Relaxed structures from a DFT study of (3-aminopropyl)triethoxysilane adsorbed on amorphous SiO2 with 4.1 Si-CH3 per nm²

They can include metastable forms and reference structures, such as a clean host or a free molecule. Learned potentials proposed many of the starting structures, and made any amorphous part.

A slab (C15H47NO57Si30), relaxed in r2SCAN+rVV10 with the first 34 atoms held:
150
Lattice="12.0481 0 0 -0.1842 12.0409 0 0 0 35" pbc="T T F"
H 6.495 8.504 5
H 1.397 2.37 5.221
H 5.891 4.253 5.189
H 11.44 11.547 5.236
O 0.269 11.591 5.618
O 0.771 2.226 5.933
O 8.161 3.645 6.092
H 10.633 4.226 6.212
Si 6.606 3.958 6.436
Si 6.571 8.685 6.449
Si 0.771 0.764 6.654
O 7.192 10.182 6.744
H 2.94 4.14 6.884
Si 9.444 3.98 7.027
O 5.941 2.668 7.147
O 7.549 7.546 7.092
O 5.076 8.57 7.086
O 2.237 0.405 7.21
O 6.488 5.182 7.481
O 9.145 0.083 7.704
O 11.695 0.874 7.784
O 9.067 5.368 7.81
O 3.884 10.753 7.875
O 9.703 2.679 7.951
Si 7.654 6.183 7.968
Si 7.948 10.878 8
Si 3.326 0.06 8.346
Si 10.2 1.178 8.301
Si 4.285 9.267 8.312
O 8.806 9.659 8.647
O 2.967 8.441 8.835
O 6.863 11.426 9.101
O 5.329 9.28 9.562
O 2.308 11.819 9.685
Si 2.995 4.303 8.335
O 2.977 5.895 8.493
O 4.468 1.166 8.659
Si 5.357 2.519 8.666
O 4.366 3.746 8.987
O 1.778 3.612 9.161
O 7.32 6.459 9.523
Si 2.842 7.035 9.6
O 6.51 2.623 9.817
O 10.34 1.084 9.899
Si 9.22 9.481 10.205
O 1.414 6.832 10.346
O 10.7 10.039 10.442
O 11.71 3.274 10.585
O 4.14 7.033 10.589
Si 1.28 3.338 10.68
O 9.038 7.969 10.714
Si 7.105 11.455 10.712
O 9.021 3.139 10.812
Si 10.443 2.331 10.932
Si 4.981 8.4 10.919
Si 7.576 2.405 11.023
Si 7.699 7.084 10.961
Si 2.022 0.32 11.129
O 7.93 0.839 11.055
O 8.2 10.351 11.095
O 1.974 1.956 11.219
O 0.337 11.852 11.35
O 6.422 7.96 11.515
O 1.671 4.602 11.659
Si 11.461 10.601 11.749
O 5.885 11.232 11.749
Si 1.171 6.159 11.81
O 3.974 9.257 11.854
O 8.049 5.972 12.054
O 0.345 9.354 12.187
O 2.79 11.672 12.251
O 10.742 1.763 12.401
O 7.061 2.717 12.535
O 11.73 6.192 12.457
O 1.962 7.199 12.803
Si 3.379 10.313 12.934
O 10.426 11.184 12.87
H 4.087 4.1 12.957
H 10.416 4.319 13.128
H 8.931 3.455 13.23
Si 1.164 8.544 13.326
Si 5.991 11.206 13.411
Si 10.328 0.646 13.501
H 4.317 2.632 13.61
Si 8.569 5.828 13.605
C 9.496 4.236 13.707
H 8.297 10.318 13.707
O 8.762 0.944 13.831
N 4.123 3.603 13.84
H 7.059 9.073 13.755
O 6.206 0.691 13.932
Si 7.369 1.811 13.898
O 2.265 9.584 13.865
O 4.555 10.683 13.949
H 2.018 3.2 13.991
Si 11.299 6.65 14.01
O 9.709 6.975 13.953
C 7.295 10.093 14.062
O 0.058 8.036 14.384
C 2.837 3.699 14.532
H 6.315 5.355 14.463
H 2.574 4.761 14.599
H 6.718 7.068 14.581
H 9.756 3.931 14.717
C 7.115 6.059 14.712
H 0.37 0.735 14.768
H -0.019 4.43 14.854
H 3.855 7.087 14.904
C 11.357 0.839 15.012
H 7.286 10.13 15.154
C 11.828 5.414 15.277
H 11.211 1.819 15.469
C 7.187 2.737 15.47
H 6.199 3.202 15.466
H 4.536 8.582 15.567
H 7.932 3.496 15.679
H 11.112 0.077 15.754
H 3.32 2.083 15.835
H 0.686 5.774 15.768
H 7.371 5.94 15.767
C 4.145 7.595 15.828
C 2.941 3.108 15.932
H 11.068 5.296 16.053
H 4.652 4.383 16.25
H 7.208 1.998 16.276
H 4.945 7.023 16.302
H 2.179 8.34 16.315
H 1.939 3.021 16.363
C 2.968 7.734 16.765
C 3.864 3.923 16.855
O 2.373 6.469 17.073
H 4.381 3.256 17.556
H 3.278 8.217 17.697
Si 3.074 5.24 17.889
H 6.441 4.684 18.101
H 11.921 6.216 18.253
O 1.907 4.478 18.743
H 11.294 4.62 18.699
O 4.172 5.97 18.866
H 6.817 6.24 18.857
C 6.467 5.225 19.049
C 11.788 5.516 19.078
H 7.183 4.73 19.708
C 1.08 5.159 19.686
C 5.093 5.259 19.687
H 11.141 5.977 19.828
H 4.731 4.24 19.878
H 1.586 6.061 20.052
H 0.949 4.487 20.538
H 5.133 5.774 20.651

A slab (C15H47NO57Si30), relaxed in r2SCAN+rVV10 with the first 34 atoms held:
150
Lattice="12.0481 0 0 -0.1842 12.0409 0 0 0 35" pbc="T T F"
H 6.495 8.504 5
H 1.397 2.37 5.221
H 5.891 4.253 5.189
H 11.44 11.547 5.236
O 0.269 11.591 5.618
O 0.771 2.226 5.933
O 8.161 3.645 6.092
H 10.633 4.226 6.212
Si 6.606 3.958 6.436
Si 6.571 8.685 6.449
Si 0.771 0.764 6.654
O 7.192 10.182 6.744
H 2.94 4.14 6.884
Si 9.444 3.98 7.027
O 5.941 2.668 7.147
O 7.549 7.546 7.092
O 5.076 8.57 7.086
O 2.237 0.405 7.21
O 6.488 5.182 7.481
O 9.145 0.083 7.704
O 11.695 0.874 7.784
O 9.067 5.368 7.81
O 3.884 10.753 7.875
O 9.703 2.679 7.951
Si 7.654 6.183 7.968
Si 7.948 10.878 8
Si 3.326 0.06 8.346
Si 10.2 1.178 8.301
Si 4.285 9.267 8.312
O 8.806 9.659 8.647
O 2.967 8.441 8.835
O 6.863 11.426 9.101
O 5.329 9.28 9.562
O 2.308 11.819 9.685
Si 2.994 4.304 8.337
O 2.978 5.899 8.486
O 4.469 1.166 8.662
Si 5.358 2.521 8.669
O 4.366 3.747 8.984
O 1.781 3.624 9.178
O 7.324 6.462 9.521
Si 2.846 7.032 9.6
O 6.514 2.637 9.819
O 10.34 1.086 9.901
Si 9.224 9.489 10.205
O 1.424 6.816 10.356
O 10.704 10.049 10.438
O 11.72 3.264 10.605
O 4.149 7.029 10.582
Si 1.29 3.338 10.698
O 9.046 7.976 10.714
Si 7.107 11.463 10.711
O 9.03 3.139 10.828
Si 10.449 2.322 10.947
Si 4.991 8.393 10.915
O 7.924 0.849 11.049
Si 7.577 2.417 11.029
Si 7.71 7.086 10.957
Si 2.027 0.321 11.127
O 8.203 10.359 11.094
O 1.993 1.956 11.227
O 0.342 11.862 11.355
O 6.432 7.956 11.515
O 1.676 4.595 11.689
Si 11.468 10.608 11.747
Si 1.188 6.156 11.829
O 5.89 11.243 11.754
O 3.997 9.241 11.867
O 8.063 5.968 12.043
O 0.363 9.362 12.166
O 2.818 11.656 12.216
O 10.747 1.75 12.416
O 7.064 2.732 12.545
O 11.752 6.184 12.496
O 1.971 7.217 12.804
Si 3.391 10.308 12.926
O 10.432 11.174 12.872
H 10.446 4.336 13.123
H 8.974 3.452 13.267
Si 1.171 8.563 13.319
Si 5.993 11.223 13.415
Si 10.32 0.631 13.514
H 3.87 3.143 13.482
Si 8.59 5.839 13.59
C 9.533 4.257 13.713
H 8.293 10.31 13.706
O 8.739 0.92 13.789
H 7.038 9.083 13.773
O 6.192 0.705 13.946
Si 7.37 1.811 13.896
O 9.71 7.006 13.934
O 2.277 9.591 13.861
O 4.556 10.696 13.949
Si 11.299 6.69 14.023
H 3.137 0.812 14.074
H 4.062 5.444 14.124
C 7.291 10.103 14.07
H 1.578 2.711 14.156
H 2.37 5.124 14.352
O 0.056 8.077 14.376
C 3.597 3.35 14.524
H 6.346 5.363 14.45
H 6.738 7.074 14.587
H 9.809 3.983 14.727
C 3.362 4.853 14.726
C 7.14 6.065 14.703
H 0.288 0.658 14.936
N 2.622 1.069 14.908
C 2.375 2.509 14.885
H -0.023 4.514 15.041
C 11.26 0.805 15.075
H 4.437 3.008 15.136
H 4.16 8.136 15.189
H 7.29 10.15 15.162
C 11.786 5.522 15.376
H 11.104 1.794 15.513
C 7.294 2.713 15.499
H 6.453 3.401 15.574
H 3.239 0.843 15.682
H 10.913 0.061 15.797
H 8.2 3.257 15.753
H 7.386 5.922 15.756
H 1.988 2.809 15.862
H 0.615 5.927 15.882
H 10.989 5.449 16.121
H 7.147 1.938 16.259
C 4.165 8.054 16.282
Si 3.506 5.429 16.477
H 5.181 7.777 16.592
H 2.748 9.638 16.581
H 4.434 10.156 16.608
O 3.25 7.031 16.687
O 5.023 5.021 16.947
C 3.75 9.362 16.91
O 2.38 4.701 17.412
H 3.756 9.28 17.999
H 11.962 4.178 18.195
H 6.53 5.475 18.241
C 5.481 5.164 18.288
H 1.339 6.238 18.324
H 5.915 3.075 18.542
C 1.741 5.247 18.562
H 4.93 5.967 18.796
C 5.348 3.86 19.045
C 0.642 4.305 18.997
H 4.303 3.55 19.091
H 1.052 3.324 19.241
H 2.474 5.376 19.368
H 0.128 4.697 19.877
H 5.729 3.965 20.063

A slab (C15H47NO57Si30), relaxed in r2SCAN+rVV10 with the first 34 atoms held:
150
Lattice="12.0481 0 0 -0.1842 12.0409 0 0 0 35" pbc="T T F"
H 6.495 8.504 5
H 1.397 2.37 5.221
H 5.891 4.253 5.189
H 11.44 11.547 5.236
O 0.269 11.591 5.618
O 0.771 2.226 5.933
O 8.161 3.645 6.092
H 10.633 4.226 6.212
Si 6.606 3.958 6.436
Si 6.571 8.685 6.449
Si 0.771 0.764 6.654
O 7.192 10.182 6.744
H 2.94 4.14 6.884
Si 9.444 3.98 7.027
O 5.941 2.668 7.147
O 7.549 7.546 7.092
O 5.076 8.57 7.086
O 2.237 0.405 7.21
O 6.488 5.182 7.481
O 9.145 0.083 7.704
O 11.695 0.874 7.784
O 9.067 5.368 7.81
O 3.884 10.753 7.875
O 9.703 2.679 7.951
Si 7.654 6.183 7.968
Si 7.948 10.878 8
Si 3.326 0.06 8.346
Si 10.2 1.178 8.301
Si 4.285 9.267 8.312
O 8.806 9.659 8.647
O 2.967 8.441 8.835
O 6.863 11.426 9.101
O 5.329 9.28 9.562
O 2.308 11.819 9.685
Si 2.999 4.307 8.335
O 3.001 5.902 8.478
O 4.47 1.164 8.66
Si 5.357 2.517 8.666
O 4.364 3.741 8.988
O 1.777 3.639 9.172
O 7.327 6.458 9.525
Si 2.85 7.03 9.594
O 6.516 2.626 9.81
O 10.344 1.088 9.9
Si 9.225 9.485 10.203
O 1.42 6.805 10.332
O 10.707 10.043 10.431
O 11.715 3.275 10.596
O 4.143 7.034 10.589
Si 1.285 3.343 10.69
O 9.044 7.973 10.714
Si 7.109 11.458 10.711
O 9.024 3.141 10.818
Si 10.446 2.331 10.938
Si 4.984 8.401 10.919
O 7.934 0.842 11.049
Si 7.578 2.408 11.019
Si 7.705 7.088 10.962
Si 2.028 0.32 11.131
O 8.204 10.354 11.092
O 1.983 1.956 11.207
O 0.344 11.854 11.361
O 6.426 7.961 11.514
O 1.676 4.595 11.687
Si 11.46 10.604 11.744
Si 1.177 6.157 11.806
O 5.891 11.239 11.752
O 3.981 9.26 11.853
O 8.062 5.985 12.062
O 0.34 9.357 12.191
O 2.803 11.677 12.251
O 10.742 1.76 12.407
O 7.05 2.721 12.526
O 11.734 6.196 12.451
O 1.964 7.211 12.782
Si 3.387 10.315 12.935
O 10.407 11.181 12.85
H 10.408 4.325 13.116
H 3.811 3.762 13.237
H 8.932 3.45 13.255
Si 1.17 8.55 13.324
Si 5.997 11.209 13.415
Si 10.311 0.637 13.495
H 4.322 2.255 13.564
Si 8.58 5.836 13.612
C 9.499 4.24 13.712
H 7.072 9.082 13.739
H 8.308 10.328 13.704
O 8.746 0.948 13.817
O 6.199 0.694 13.939
Si 7.358 1.819 13.891
H 1.902 2.436 13.884
O 2.271 9.588 13.863
N 3.944 3.097 13.991
Si 11.323 6.647 14.01
O 9.731 6.965 13.977
O 4.565 10.677 13.952
C 7.307 10.099 14.058
H 6.295 5.438 14.414
O 0.073 8.035 14.387
C 2.653 2.785 14.612
H 6.777 7.121 14.627
H 9.782 3.949 14.72
C 7.121 6.088 14.713
H 0.314 0.539 14.8
H -0.044 4.403 14.851
H 3.16 6.247 14.886
C 11.319 0.776 15.02
H 2.266 3.707 15.055
H 3.197 0.807 15.222
H 7.297 10.126 15.151
C 11.892 5.407 15.258
H 11.283 1.779 15.449
C 7.197 2.773 15.449
H 6.261 3.334 15.405
H 4.374 7.38 15.486
C 2.809 1.721 15.69
H 8.009 3.452 15.685
H 0.81 5.712 15.665
H 10.975 0.068 15.778
H 7.348 5.899 15.764
C 3.549 6.73 15.784
H 1.82 1.476 16.085
H 11.196 5.352 16.098
H 2.763 7.355 16.213
H 7.113 2.043 16.258
H 4.759 5.039 16.323
H 4.702 2.425 16.453
C 3.728 2.131 16.847
C 4.016 5.701 16.785
O 2.894 4.932 17.231
H 3.915 1.26 17.487
H 4.484 6.178 17.653
Si 3.098 3.479 17.954
H 11.224 3.964 18.328
H 0.309 5.326 18.341
O 1.648 2.976 18.509
H 6.128 1.99 18.69
C 11.904 4.546 18.953
O 4.145 3.773 19.184
C 0.925 3.65 19.538
C 6.069 2.404 19.698
H 6.698 3.295 19.74
H 11.324 5.017 19.75
H 4.001 1.864 20.002
C 4.639 2.756 20.049
H 0.477 2.877 20.17
H 1.613 4.232 20.163
H 6.466 1.664 20.398
H 4.581 3.141 21.071

A slab (C15H47NO57Si30), relaxed in r2SCAN+rVV10 with the first 34 atoms held:
150
Lattice="12.0481 0 0 -0.1842 12.0409 0 0 0 35" pbc="T T F"
H 6.495 8.504 5
H 1.397 2.37 5.221
H 5.891 4.253 5.189
H 11.44 11.547 5.236
O 0.269 11.591 5.618
O 0.771 2.226 5.933
O 8.161 3.645 6.092
H 10.633 4.226 6.212
Si 6.606 3.958 6.436
Si 6.571 8.685 6.449
Si 0.771 0.764 6.654
O 7.192 10.182 6.744
H 2.94 4.14 6.884
Si 9.444 3.98 7.027
O 5.941 2.668 7.147
O 7.549 7.546 7.092
O 5.076 8.57 7.086
O 2.237 0.405 7.21
O 6.488 5.182 7.481
O 9.145 0.083 7.704
O 11.695 0.874 7.784
O 9.067 5.368 7.81
O 3.884 10.753 7.875
O 9.703 2.679 7.951
Si 7.654 6.183 7.968
Si 7.948 10.878 8
Si 3.326 0.06 8.346
Si 10.2 1.178 8.301
Si 4.285 9.267 8.312
O 8.806 9.659 8.647
O 2.967 8.441 8.835
O 6.863 11.426 9.101
O 5.329 9.28 9.562
O 2.308 11.819 9.685
Si 2.998 4.306 8.335
O 2.985 5.899 8.486
O 4.467 1.166 8.659
Si 5.358 2.518 8.665
O 4.366 3.744 8.988
O 1.779 3.627 9.168
O 7.331 6.455 9.528
Si 2.846 7.033 9.599
O 6.519 2.623 9.805
O 10.343 1.086 9.901
Si 9.225 9.486 10.204
O 1.42 6.822 10.348
O 10.704 10.05 10.441
O 11.714 3.27 10.587
O 4.145 7.03 10.587
Si 1.282 3.344 10.685
O 9.044 7.974 10.716
Si 7.109 11.457 10.71
O 9.025 3.143 10.812
Si 10.444 2.331 10.937
Si 4.98 8.4 10.916
Si 7.58 2.406 11.017
Si 7.704 7.089 10.964
Si 2.031 0.322 11.132
O 7.935 0.84 11.05
O 8.203 10.354 11.093
O 1.99 1.962 11.215
O 0.343 11.866 11.363
O 6.422 7.961 11.511
O 1.663 4.6 11.678
O 5.888 11.227 11.742
Si 1.177 6.163 11.818
O 3.966 9.254 11.844
Si 11.454 10.62 11.753
O 8.052 5.995 12.078
O 0.337 9.374 12.199
O 2.806 11.675 12.248
O 10.742 1.774 12.412
O 7.052 2.729 12.515
O 11.734 6.203 12.466
H 3.75 3.038 12.744
O 1.961 7.216 12.803
Si 3.392 10.315 12.931
O 10.404 11.205 12.859
H 4.73 4.238 13.219
H 10.405 4.334 13.167
H 8.919 3.471 13.276
Si 1.168 8.564 13.329
Si 6.012 11.186 13.403
Si 10.291 0.661 13.504
N 4.23 3.421 13.553
Si 8.574 5.857 13.629
H 7.138 9.068 13.624
C 9.484 4.257 13.745
H 8.333 10.348 13.723
O 8.735 0.992 13.829
O 6.216 0.66 13.937
Si 7.317 1.836 13.892
O 2.272 9.599 13.868
O 4.582 10.647 13.943
H 1.804 2.324 14.034
Si 11.319 6.669 14.017
O 9.729 6.986 13.982
C 7.327 10.066 14.02
H 2.596 4.614 14.276
O 0.067 8.058 14.393
H 6.332 5.417 14.543
C 3.255 3.786 14.579
H 6.73 7.135 14.603
H 4.043 1.227 14.745
H 9.739 3.962 14.761
C 7.131 6.13 14.75
H 0.278 0.571 14.87
C 2.383 2.586 14.93
H -0.06 4.429 14.887
C 11.273 0.795 15.05
H 7.276 10.019 15.11
H 2.577 0.447 15.267
C 11.9 5.441 15.278
C 3.178 1.355 15.4
C 7.114 2.792 15.44
H 6.103 3.204 15.446
H 11.204 1.795 15.483
H 3.797 4.114 15.471
H 7.824 3.592 15.614
H 0.837 5.753 15.632
H 1.656 2.9 15.686
H 10.903 0.079 15.788
H 7.407 6.031 15.802
H 11.236 5.416 16.144
H 7.164 2.084 16.27
H 1.407 10.601 16.531
H 5.201 11.017 16.453
H 7.536 11.865 16.721
Si 3.782 1.348 17.159
H 1.059 0.883 17.296
O 5.32 0.831 17.378
C 5.514 11.497 17.388
H -0.077 10.611 17.498
C 1.001 10.783 17.529
H 7.327 10.361 17.631
C 7.014 11.405 17.563
O 3.728 2.893 17.687
C 1.494 0.151 17.989
O 2.9 0.333 18.101
H 5.432 4.878 18.112
H 1.447 10.059 18.213
H 4.998 10.987 18.208
H 6.306 3.356 18.358
H 7.32 11.916 18.478
C 5.557 4.025 18.783
H 1.054 0.339 18.974
C 4.242 3.298 18.956
H 3.495 3.954 19.413
H 4.366 2.429 19.612
H 5.92 4.393 19.746

A slab (C6H24O54Si29), relaxed in r2SCAN+rVV10 with the first 34 atoms held:
113
Lattice="12.0481 0 0 -0.1842 12.0409 0 0 0 28" pbc="T T F"
H 6.495 8.504 5
H 1.397 2.37 5.221
H 5.891 4.253 5.189
H 11.44 11.547 5.236
O 0.269 11.591 5.618
O 0.771 2.226 5.933
O 8.161 3.645 6.092
H 10.633 4.226 6.212
Si 6.606 3.958 6.436
Si 6.571 8.685 6.449
Si 0.771 0.764 6.654
O 7.192 10.182 6.744
H 2.94 4.14 6.884
Si 9.444 3.98 7.027
O 5.941 2.668 7.147
O 7.549 7.546 7.092
O 5.076 8.57 7.086
O 2.237 0.405 7.21
O 6.488 5.182 7.481
O 9.145 0.083 7.704
O 11.695 0.874 7.784
O 9.067 5.368 7.81
O 3.884 10.753 7.875
O 9.703 2.679 7.951
Si 7.654 6.183 7.968
Si 7.948 10.878 8
Si 3.326 0.06 8.346
Si 10.2 1.178 8.301
Si 4.285 9.267 8.312
O 8.806 9.659 8.647
O 2.967 8.441 8.835
O 6.863 11.426 9.101
O 5.329 9.28 9.562
O 2.308 11.819 9.685
Si 2.997 4.306 8.335
O 2.989 5.9 8.479
O 4.468 1.165 8.658
Si 5.356 2.518 8.666
O 4.367 3.745 8.985
O 1.78 3.63 9.172
O 7.331 6.454 9.527
Si 2.85 7.031 9.594
O 6.513 2.622 9.814
O 10.333 1.085 9.901
Si 9.224 9.485 10.203
O 1.422 6.817 10.338
O 10.703 10.047 10.438
O 11.709 3.27 10.582
O 4.148 7.028 10.582
Si 1.28 3.34 10.688
O 9.044 7.974 10.715
Si 7.104 11.454 10.711
O 9.016 3.141 10.82
Si 10.44 2.333 10.932
Si 4.982 8.397 10.916
Si 7.571 2.406 11.026
Si 7.706 7.087 10.963
Si 2.027 0.32 11.131
O 7.922 0.839 11.066
O 8.204 10.355 11.093
O 1.976 1.955 11.215
O 0.339 11.86 11.355
O 6.425 7.958 11.513
O 1.653 4.596 11.683
Si 11.459 10.612 11.748
O 5.884 11.217 11.743
Si 1.169 6.158 11.806
O 3.97 9.248 11.848
O 8.066 5.989 12.071
O 0.339 9.364 12.191
O 2.794 11.663 12.248
O 10.735 1.773 12.406
O 11.717 6.209 12.438
O 7.052 2.722 12.537
O 1.951 7.203 12.799
Si 3.384 10.306 12.932
O 10.415 11.196 12.863
H 10.398 4.314 13.174
H 8.92 3.445 13.293
Si 1.163 8.553 13.324
Si 5.997 11.185 13.405
Si 10.32 0.654 13.503
Si 8.569 5.841 13.625
H 7.111 9.069 13.697
H 8.318 10.343 13.711
O 8.76 0.969 13.849
C 9.477 4.24 13.754
O 6.211 0.667 13.928
Si 7.348 1.806 13.892
O 2.269 9.582 13.866
O 4.568 10.655 13.945
Si 11.323 6.653 13.999
O 9.729 6.956 14.001
C 7.317 10.083 14.042
O 0.057 8.046 14.384
H 6.301 5.42 14.458
H 6.731 7.122 14.597
C 7.108 6.105 14.722
H 0.357 0.706 14.782
H 9.737 3.961 14.773
H -0.04 4.397 14.831
C 11.345 0.823 15.018
H 7.288 10.085 15.135
C 11.961 5.412 15.22
H 11.205 1.8 15.485
C 7.122 2.743 15.458
H 6.103 3.132 15.494
H 0.923 5.714 15.504
H 7.809 3.561 15.637
H 11.082 0.056 15.75
H 7.35 5.968 15.777
H 11.359 5.403 16.132
H 7.221 2.023 16.274

The free adsorbate (C9H23NO3Si), relaxed in r2SCAN+rVV10:
37
C9H23NO3Si
N -0.049 -3.998 -1.984
C -0.481 -2.636 -1.677
C 0.218 -1.534 -2.469
C -0.296 -0.126 -2.136
Si -0.058 0.423 -0.384
O -1.218 -0.208 0.572
C -1.704 0.337 1.797
C -2.989 -0.364 2.17
O 1.449 -0.065 0.035
C 1.955 0.067 1.362
C 1.802 -1.23 2.126
O -0.188 2.046 -0.181
C 0.76 2.981 -0.687
C 0.616 4.287 0.06
H -0.175 -4.186 -2.972
H 0.945 -4.088 -1.806
H -1.562 -2.578 -1.845
H -0.335 -2.471 -0.606
H 1.293 -1.585 -2.268
H 0.086 -1.734 -3.539
H -1.363 -0.047 -2.372
H 0.205 0.608 -2.777
H -0.952 0.193 2.584
H -1.862 1.413 1.682
H -2.822 -1.436 2.28
H -3.743 -0.211 1.397
H -3.375 0.027 3.113
H 1.445 0.888 1.885
H 3.01 0.342 1.28
H 2.211 -1.133 3.134
H 2.331 -2.035 1.613
H 0.75 -1.51 2.203
H 1.775 2.582 -0.574
H 0.581 3.133 -1.758
H -0.394 4.68 -0.054
H 1.322 5.026 -0.325
H 0.811 4.142 1.123
